Relaxed structures: I4/mmm MoSi2(110) on P63/mmc AlTi4N3(0001)

3 cells of MoSi2(110) on 7 of AlTi4N3(0001), with [3-3-1] along [5-4-10]; the film is strained by +0.8% and +0.6% in the plane and −0.1% along its normal. The learned potential PET-MAD placed the film on the substrate, for up to three pairs of terminations. DFT then relaxed up to 6 Å on each side of the interface, with the rest of the substrate held and the rest of the film rigid, and the same atoms of each slab alone.

The interface (7 Al, 18 Mo, 21 N, 36 Si and 28 Ti atoms), relaxed in r2SCAN+rVV10:
110
Lattice="-1.4892 7.7383 0 -5.957 -5.1589 0 0 0 36" pbc="T T F"
Al -5.961 -1.724 6.549
Al -2.982 -1.724 6.549
Al -4.472 0.855 6.549
Al -1.493 0.855 6.549
Al -5.961 3.435 6.549
Al -2.982 3.435 6.549
Al -1.493 6.014 6.549
Ti -4.472 -2.581 8.77
Ti -5.961 -0.001 8.77
Ti -2.983 -0.001 8.77
Ti -0.004 -0.001 8.77
Ti -4.472 2.578 8.77
Ti -1.494 2.578 8.77
Ti -2.983 5.157 8.77
N -5.961 -3.44 9.923
N -4.471 -0.861 9.923
N -1.493 -0.861 9.923
N -5.961 1.719 9.923
N -2.982 1.719 9.923
N -4.471 4.298 9.923
N -1.493 4.298 9.923
Ti -5.964 -1.721 11.118
Ti -2.985 -1.721 11.118
Ti -4.474 0.859 11.118
Ti -1.496 0.859 11.118
Ti -5.964 3.438 11.118
Ti -2.985 3.438 11.118
Ti -1.496 6.018 11.118
N -4.475 -2.578 12.358
N -5.961 -0.006 12.363
N -2.985 -0.002 12.367
N -0.01 -0.005 12.361
N -4.471 2.574 12.358
N -1.499 2.575 12.365
N -2.982 5.16 12.363
Ti -5.972 -3.448 13.616
Ti -4.465 -0.857 13.643
Ti -1.509 -0.859 13.637
Ti -5.957 1.704 13.612
Ti -2.977 1.71 13.64
Ti -4.476 4.307 13.612
Ti -1.499 4.293 13.609
N -5.959 3.433 14.73
N -5.939 -1.733 14.815
N -2.968 -1.724 14.847
N -4.489 0.838 14.846
N -3.01 3.413 14.811
N -1.495 6.04 14.813
N -1.502 0.876 14.856
Ti -5.938 -5.111 15.949
Ti -4.527 2.552 15.944
Ti -4.437 -2.627 15.953
Ti -6.018 -0.027 16
Ti -2.997 -0.002 16.038
Ti -1.483 2.643 15.993
Ti -2.946 5.115 15.954
Si -5.978 3.459 18.136
Si -1.513 4.327 18.166
Mo -4.984 -1.635 18.332
Si -5.398 0.974 18.267
Si -0.951 1.629 18.266
Mo -3.41 2.586 18.334
Si -4.036 5.169 18.273
Mo -2.039 6.844 18.343
Si -2.968 0.005 18.508
Mo -5.709 -3.855 20.525
Si -3.746 -2.134 20.53
Si -6.213 -1.273 20.509
Si -6.709 1.305 20.514
Si -2.237 2.168 20.537
Si -4.712 3.032 20.506
Mo -2.734 4.734 20.545
Si -1.715 -0.439 20.587
Mo -4.237 0.46 20.569
Mo -4.971 -1.706 22.794
Si -2.997 0.019 22.806
Si -5.46 0.87 22.804
Si -0.98 1.73 22.786
Mo -3.48 2.59 22.796
Si -5.972 3.458 22.788
Si -1.507 4.312 22.784
Si -3.963 5.163 22.786
Mo -1.986 6.893 22.798
Mo -5.713 -3.857 25.047
Si -3.747 -2.13 25.048
Si -6.19 -1.284 25.047
Si -1.723 -0.424 25.047
Mo -4.224 0.442 25.047
Si -6.725 1.309 25.048
Si -2.257 2.169 25.048
Si -4.701 3.015 25.047
Mo -2.735 4.741 25.047
Mo -4.969 -1.707 27.266
Si -2.997 0.017 27.307
Si -5.452 0.869 27.307
Si -0.985 1.729 27.307
Mo -3.48 2.592 27.266
Si -5.975 3.456 27.307
Si -1.507 4.316 27.307
Si -3.963 5.168 27.307
Mo -1.99 6.891 27.266
Mo -5.713 -3.854 29.444
Mo -4.223 0.445 29.444
Mo -2.734 4.744 29.444
Si -3.747 -2.127 29.526
Si -6.192 -1.279 29.529
Si -1.724 -0.419 29.529
Si -6.725 1.312 29.526
Si -2.258 2.172 29.526
Si -4.702 3.02 29.529

The strained slab of I4/mmm MoSi2(110) alone (18 Mo and 36 Si atoms), relaxed in r2SCAN+rVV10:
54
Lattice="-1.4892 7.7383 0 -5.957 -5.1589 0 0 0 25.6" pbc="T T F"
Mo -4.982 -1.724 7.248
Si -3.019 0.003 7.174
Si -5.456 0.848 7.174
Si -0.988 1.708 7.174
Mo -3.493 2.575 7.248
Si -5.997 3.443 7.174
Si -1.53 4.302 7.174
Si -3.967 5.147 7.174
Mo -2.003 6.874 7.248
Mo -5.726 -3.874 9.43
Si -3.762 -2.147 9.393
Si -6.202 -1.302 9.393
Si -1.734 -0.442 9.393
Mo -4.237 0.425 9.43
Si -6.74 1.292 9.393
Si -2.272 2.152 9.393
Si -4.712 2.997 9.393
Mo -2.748 4.724 9.43
Mo -4.981 -1.725 11.669
Si -3.005 -0.002 11.667
Si -5.469 0.852 11.667
Si -1.001 1.712 11.667
Mo -3.492 2.574 11.669
Si -5.984 3.438 11.667
Si -1.516 4.297 11.667
Si -3.98 5.151 11.667
Mo -2.003 6.873 11.669
Mo -5.726 -3.875 13.918
Si -3.76 -2.148 13.919
Si -6.203 -1.302 13.918
Si -1.735 -0.442 13.918
Mo -4.237 0.424 13.918
Si -6.738 1.292 13.919
Si -2.27 2.151 13.919
Si -4.714 2.997 13.918
Mo -2.747 4.723 13.918
Mo -4.982 -1.725 16.137
Mo -3.492 2.574 16.137
Mo -2.003 6.873 16.137
Si -3.009 -0.001 16.178
Si -5.465 0.851 16.178
Si -0.997 1.711 16.178
Si -5.988 3.438 16.178
Si -1.52 4.298 16.178
Si -3.976 5.15 16.178
Mo -5.725 -3.871 18.315
Mo -4.236 0.428 18.315
Mo -2.747 4.727 18.315
Si -3.76 -2.145 18.397
Si -6.204 -1.296 18.4
Si -1.737 -0.437 18.4
Si -6.738 1.295 18.397
Si -2.271 2.154 18.397
Si -4.715 3.003 18.4
